Relaxed structures: F-43m CdS(110) on P2/c ZnWO4(110)

3 cells of CdS(110) on 2 of ZnWO4(110), with [1-1-2] along [1-10]; the film is strained by +2.5% and −3.3% in the plane and +0.4% along its normal. The learned potential PET-MAD placed the film on the substrate, for up to three pairs of terminations. DFT then relaxed up to 6 Å on each side of the interface, with the rest of the substrate held and the rest of the film rigid, and the same atoms of each slab alone.

The interface (33 Cd, 80 O, 33 S, 20 W and 20 Zn atoms), relaxed in r2SCAN+rVV10:
186
Lattice="-0.0391 7.3543 0 -9.8166 0 0 0 0 56" pbc="T T F"
O -9.085 0.321 7.465
O -4.176 0.321 7.465
O -6.92 6.488 8.695
O -2.012 6.488 8.695
W -8.402 0.09 8.995
W -3.494 0.09 8.995
O -7.724 1.824 9.347
O -2.816 1.824 9.347
O -9.292 5.501 9.382
O -4.384 5.501 9.382
Zn -8.389 3.778 9.575
Zn -3.481 3.778 9.575
O -5.066 0.366 10.179
O -0.158 0.366 10.179
O -6.588 4.178 10.184
O -1.679 4.178 10.184
W -5.995 5.893 10.467
W -1.087 5.893 10.467
Zn -6.116 2.008 10.553
Zn -1.208 2.008 10.553
O -7.509 6.775 11.085
O -2.6 6.775 11.085
O -9.284 3.026 11.202
O -4.375 3.026 11.202
O -5.266 5.697 12.111
O -0.357 5.697 12.111
O -6.985 1.99 12.328
O -2.077 1.99 12.328
W -8.535 2.971 12.845
W -3.626 2.971 12.845
Zn -8.522 6.643 12.786
Zn -3.614 6.643 12.786
O -7.772 4.571 13.034
O -2.864 4.571 13.034
O -9.439 1.061 13.087
O -4.531 1.061 13.087
O -5.175 3.277 13.885
O -0.266 3.277 13.885
O -6.857 7.103 13.918
O -1.949 7.103 13.918
W -6.077 1.366 14.139
W -1.168 1.366 14.139
Zn -6.096 5.064 14.122
Zn -1.188 5.064 14.122
O -7.629 2.349 14.645
O -2.72 2.349 14.645
O -9.311 6.029 14.797
O -4.403 6.029 14.797
O -5.335 1.265 15.769
O -0.427 1.265 15.769
O -7.018 4.945 15.921
O -2.11 4.945 15.921
Zn -8.55 2.23 16.444
Zn -3.642 2.23 16.444
W -8.57 5.928 16.427
W -3.662 5.928 16.427
O -7.79 0.191 16.648
O -2.881 0.191 16.648
O -9.472 4.017 16.681
O -4.564 4.017 16.681
O -6.857 2.702 17.523
O -1.949 2.702 17.523
O -5.214 6.23 17.49
O -0.305 6.23 17.49
Zn -6.096 0.663 17.728
Zn -1.188 0.663 17.728
W -6.116 4.32 17.744
W -1.208 4.32 17.744
O -7.668 5.303 18.25
O -2.759 5.303 18.25
O -9.311 1.629 18.402
O -4.403 1.629 18.402
O -5.375 4.219 19.374
O -0.466 4.219 19.374
O -7.018 0.544 19.526
O -2.11 0.544 19.526
W -8.57 1.528 20.032
W -3.662 1.528 20.032
Zn -8.589 5.184 20.049
Zn -3.681 5.184 20.049
O -7.829 3.145 20.254
O -2.92 3.145 20.254
O -9.511 6.971 20.286
O -4.603 6.971 20.286
O -5.21 1.831 21.095
O -0.296 1.829 21.103
O -6.907 5.671 21.14
O -1.99 5.668 21.145
Zn -1.228 3.614 21.343
W -6.147 7.272 21.339
Zn -6.157 3.602 21.354
W -1.236 7.271 21.376
O -7.654 0.912 21.837
O -2.759 0.888 21.851
O -9.381 4.62 22.006
O -4.469 4.587 21.974
O -5.43 7.203 22.991
O -0.512 7.191 23.021
O -2.225 3.434 23.08
O -7.149 3.507 23.095
Zn -3.698 0.808 23.638
Zn -8.546 0.877 23.585
W -3.75 4.404 23.606
W -8.65 4.488 23.643
O -4.649 2.538 23.914
O -9.546 2.554 23.893
O -3.045 6.047 23.924
O -7.963 6.154 23.968
O -5.325 4.745 24.615
O -2.051 1.141 24.741
O -0.412 4.726 24.677
Zn -6.199 6.593 24.834
O -7.021 1.294 24.854
W -1.326 2.797 24.975
Zn -1.387 6.524 24.965
W -6.213 2.934 25.051
O -2.816 3.839 25.469
O -7.734 3.955 25.462
O -0.604 2.583 26.528
S -4.762 7.122 26.502
O -5.452 2.845 26.599
Cd -3.434 5.103 27.316
S -1.013 6.192 27.27
Cd -9.184 4.309 27.359
Cd -6.435 0.853 27.869
S -7.901 2.668 28.609
Cd -0.347 0.026 29.568
S -1.194 2.357 29.589
S -4.298 4.643 29.657
S -7.702 6.796 29.656
Cd -6.786 4.458 29.9
Cd -3.503 2.355 30.248
Cd -7.117 0.876 31.679
Cd -0.407 3.451 31.72
S -1.064 5.952 31.661
Cd -3.561 5.887 31.805
S -4.556 0.862 31.852
S -7.716 3.308 31.963
Cd -3.69 2.225 33.861
S -1.16 2.203 33.861
Cd -6.975 4.676 33.861
S -4.446 4.654 33.861
S -7.731 7.106 33.861
Cd -0.444 7.128 33.861
Cd -6.956 0.999 35.943
S -4.426 0.977 35.942
S -7.711 3.429 35.942
Cd -0.424 3.451 35.943
Cd -3.71 5.902 35.943
S -1.18 5.88 35.942
Cd -3.69 2.225 38.025
S -1.16 2.203 38.024
Cd -6.975 4.676 38.025
S -4.446 4.654 38.024
S -7.731 7.106 38.024
Cd -0.444 7.128 38.025
Cd -6.956 0.999 40.106
S -4.426 0.977 40.105
S -7.711 3.429 40.105
Cd -0.424 3.451 40.106
Cd -3.71 5.902 40.106
S -1.18 5.88 40.105
Cd -3.69 2.225 42.188
S -1.16 2.203 42.187
Cd -6.975 4.676 42.188
S -4.446 4.654 42.187
S -7.731 7.106 42.187
Cd -0.444 7.128 42.188
Cd -6.941 1.048 44.207
Cd -0.41 3.499 44.207
Cd -3.695 5.951 44.207
S -4.411 1.018 44.299
S -7.696 3.47 44.299
S -1.165 5.921 44.299
S -1.153 2.22 46.278
S -4.438 4.672 46.278
S -7.723 7.123 46.278
Cd -3.672 2.247 46.45
Cd -6.957 4.699 46.45
Cd -0.425 7.15 46.45
Cd -6.76 1.401 47.901
Cd -0.228 3.852 47.901
Cd -3.514 6.304 47.901
S -4.404 1.113 48.56
S -7.69 3.565 48.56
S -1.158 6.016 48.56

The strained slab of F-43m CdS(110) alone (33 Cd and 33 S atoms), relaxed in r2SCAN+rVV10:
66
Lattice="-0.0391 7.3543 0 -9.8166 0 0 0 0 34.56" pbc="T T F"
S -4.413 1.124 6.744
S -7.698 3.575 6.744
S -1.167 6.027 6.744
Cd -6.769 1.411 7.402
Cd -0.237 3.863 7.402
Cd -3.522 6.314 7.402
Cd -3.68 2.257 8.854
Cd -6.966 4.709 8.854
Cd -0.434 7.16 8.854
S -1.161 2.231 9.026
S -4.447 4.682 9.026
S -7.732 7.134 9.026
S -4.42 1.029 11.006
S -7.705 3.48 11.006
S -1.173 5.932 11.006
Cd -6.95 1.058 11.095
Cd -0.419 3.51 11.096
Cd -3.704 5.961 11.095
Cd -3.699 2.235 13.117
S -1.169 2.213 13.116
Cd -6.984 4.687 13.117
S -4.454 4.665 13.116
S -7.739 7.116 13.116
Cd -0.453 7.138 13.117
Cd -6.964 1.01 15.199
S -4.435 0.988 15.198
S -7.72 3.439 15.198
Cd -0.433 3.461 15.199
Cd -3.718 5.912 15.199
S -1.188 5.89 15.198
Cd -3.699 2.235 17.28
S -1.169 2.213 17.28
Cd -6.984 4.687 17.28
S -4.454 4.665 17.28
S -7.739 7.116 17.28
Cd -0.453 7.138 17.28
Cd -6.964 1.01 19.362
S -4.435 0.988 19.361
S -7.72 3.439 19.361
Cd -0.433 3.461 19.362
Cd -3.718 5.912 19.362
S -1.188 5.89 19.361
Cd -3.699 2.235 21.444
S -1.169 2.213 21.443
Cd -6.984 4.687 21.444
S -4.454 4.665 21.443
S -7.739 7.116 21.443
Cd -0.453 7.138 21.444
Cd -6.95 1.058 23.463
Cd -0.419 3.51 23.463
Cd -3.704 5.961 23.463
S -4.419 1.028 23.555
S -7.705 3.48 23.555
S -1.173 5.931 23.555
S -1.161 2.231 25.534
S -4.447 4.682 25.534
S -7.732 7.133 25.534
Cd -3.68 2.257 25.706
Cd -6.965 4.709 25.706
Cd -0.434 7.16 25.706
Cd -6.768 1.411 27.157
Cd -0.237 3.863 27.157
Cd -3.522 6.314 27.157
S -4.413 1.123 27.816
S -7.698 3.575 27.816
S -1.167 6.026 27.816

The interface (33 Cd, 80 O, 33 S, 20 W and 20 Zn atoms), relaxed in r2SCAN+rVV10:
186
Lattice="-0.0391 7.3543 0 -9.8166 0 0 0 0 53.76" pbc="T T F"
O -6.193 1.726 6.501
O -1.285 1.726 6.501
O -5.586 4.654 6.733
O -0.678 4.654 6.733
W -6.214 3.131 7.504
W -1.306 3.131 7.504
Zn -5.754 6.286 7.6
Zn -0.846 6.286 7.6
O -7.893 3.531 7.9
O -2.985 3.531 7.9
O -9.196 0.104 8.013
O -4.288 0.104 8.013
O -5.377 2.743 9.073
O -0.469 2.743 9.073
O -6.985 6.388 9.114
O -2.077 6.388 9.114
W -8.498 0.027 9.64
W -3.589 0.027 9.64
Zn -8.591 3.642 9.718
Zn -3.683 3.642 9.718
O -7.76 1.621 9.901
O -2.852 1.621 9.901
O -9.487 5.458 9.869
O -4.578 5.458 9.869
O -5.144 0.314 10.71
O -0.236 0.314 10.71
O -6.857 4.178 10.769
O -1.949 4.178 10.769
Zn -6.064 2.11 10.94
Zn -1.155 2.11 10.94
W -6.091 5.77 10.997
W -1.183 5.77 10.997
O -7.644 6.737 11.471
O -2.736 6.737 11.471
O -9.28 3.071 11.649
O -4.372 3.071 11.649
O -5.335 5.665 12.611
O -0.427 5.665 12.611
O -6.979 1.991 12.763
O -2.071 1.991 12.763
W -8.531 2.974 13.269
W -3.623 2.974 13.269
Zn -8.55 6.631 13.286
Zn -3.642 6.631 13.286
O -9.433 1.063 13.523
O -4.525 1.063 13.523
O -7.79 4.592 13.49
O -2.881 4.592 13.49
O -5.175 3.277 14.332
O -0.266 3.277 14.332
O -6.857 7.103 14.365
O -1.949 7.103 14.365
W -6.077 1.366 14.586
W -1.168 1.366 14.586
Zn -6.096 5.064 14.569
Zn -1.188 5.064 14.569
O -7.629 2.349 15.092
O -2.72 2.349 15.092
O -9.311 6.029 15.244
O -4.403 6.029 15.244
O -5.335 1.265 16.216
O -0.427 1.265 16.216
O -7.018 4.945 16.368
O -2.11 4.945 16.368
Zn -8.55 2.23 16.891
Zn -3.642 2.23 16.891
W -8.57 5.928 16.874
W -3.662 5.928 16.874
O -7.79 0.191 17.096
O -2.881 0.191 17.096
O -9.472 4.017 17.128
O -4.564 4.017 17.128
O -5.214 6.23 17.938
O -0.305 6.23 17.938
O -6.857 2.702 17.97
O -1.949 2.702 17.97
Zn -6.096 0.663 18.175
Zn -1.188 0.663 18.175
W -6.116 4.32 18.192
W -1.208 4.32 18.192
O -7.668 5.303 18.697
O -2.759 5.303 18.697
O -9.311 1.629 18.85
O -4.403 1.629 18.85
O -5.353 4.237 19.815
O -0.452 4.205 19.803
O -7.024 0.512 19.985
O -2.122 0.552 19.96
W -8.569 1.479 20.47
W -3.664 1.49 20.475
Zn -3.668 5.199 20.494
Zn -8.575 5.162 20.559
O -2.97 3.136 20.715
O -9.498 6.958 20.723
O -7.792 3.083 20.78
O -4.585 6.956 20.78
O -0.303 1.792 21.531
O -2.035 5.686 21.548
O -5.217 1.802 21.564
O -6.877 5.605 21.628
Zn -6.079 3.624 21.675
Zn -1.26 3.586 21.66
W -1.213 7.25 21.849
W -6.146 7.237 21.867
O -2.699 0.907 22.328
O -7.665 0.848 22.353
O -9.457 4.558 22.363
O -4.553 4.447 22.625
O -0.432 7.08 23.424
O -5.466 7.191 23.479
O -1.948 3.735 23.552
Zn -8.527 0.591 24.112
Zn -3.635 0.581 24.056
W -9.143 4.072 24.087
W -3.555 4.248 24.096
O -9.261 2.335 24.3
O -7.418 4.412 24.297
O -3.2 6.019 24.433
O -4.109 2.446 24.521
O -0.175 4.874 25.422
S -7.908 7.244 26.168
S -1.591 1.645 26.293
Cd -6.982 4.931 26.445
S -4.529 4.478 26.478
Cd -0.682 6.743 26.491
Cd -3.978 2.055 26.805
Cd -0.737 3.112 28.119
S -8.02 3.469 28.256
Cd -7.382 1.053 28.386
Cd -3.869 5.8 28.545
S -4.888 0.717 28.624
S -1.408 5.535 28.567
S -1.443 2.072 30.415
S -8.069 7.02 30.42
Cd -3.955 2.122 30.544
S -4.833 4.489 30.493
Cd -7.375 4.567 30.464
Cd -0.772 7.015 30.519
Cd -7.302 0.85 32.544
S -4.772 0.828 32.543
S -8.058 3.279 32.543
Cd -0.771 3.301 32.544
S -1.526 5.73 32.543
Cd -4.056 5.753 32.544
Cd -4.036 2.075 34.626
S -1.507 2.053 34.625
Cd -7.322 4.527 34.626
S -4.792 4.505 34.625
S -8.077 6.956 34.625
Cd -0.79 6.978 34.626
Cd -7.302 0.85 36.708
S -4.772 0.828 36.707
S -8.058 3.279 36.707
Cd -0.771 3.301 36.708
S -1.526 5.73 36.707
Cd -4.056 5.753 36.708
Cd -4.036 2.075 38.789
S -1.507 2.053 38.788
Cd -7.322 4.527 38.789
S -4.792 4.505 38.788
S -8.077 6.956 38.788
Cd -0.79 6.978 38.789
Cd -7.302 0.85 40.871
S -4.772 0.828 40.87
S -8.058 3.279 40.87
Cd -0.771 3.301 40.871
S -1.526 5.73 40.87
Cd -4.056 5.753 40.871
Cd -4.022 2.124 42.89
Cd -7.307 4.575 42.89
Cd -0.776 7.027 42.89
S -1.491 2.094 42.982
S -4.777 4.546 42.982
S -8.062 6.997 42.982
S -4.765 0.845 44.961
S -8.05 3.296 44.961
S -1.519 5.748 44.961
Cd -7.284 0.872 45.133
Cd -0.752 3.323 45.133
Cd -4.037 5.775 45.133
Cd -0.555 0.025 46.584
Cd -3.84 2.477 46.584
Cd -7.126 4.928 46.584
S -1.485 2.189 47.243
S -4.77 4.641 47.243
S -8.056 7.092 47.243
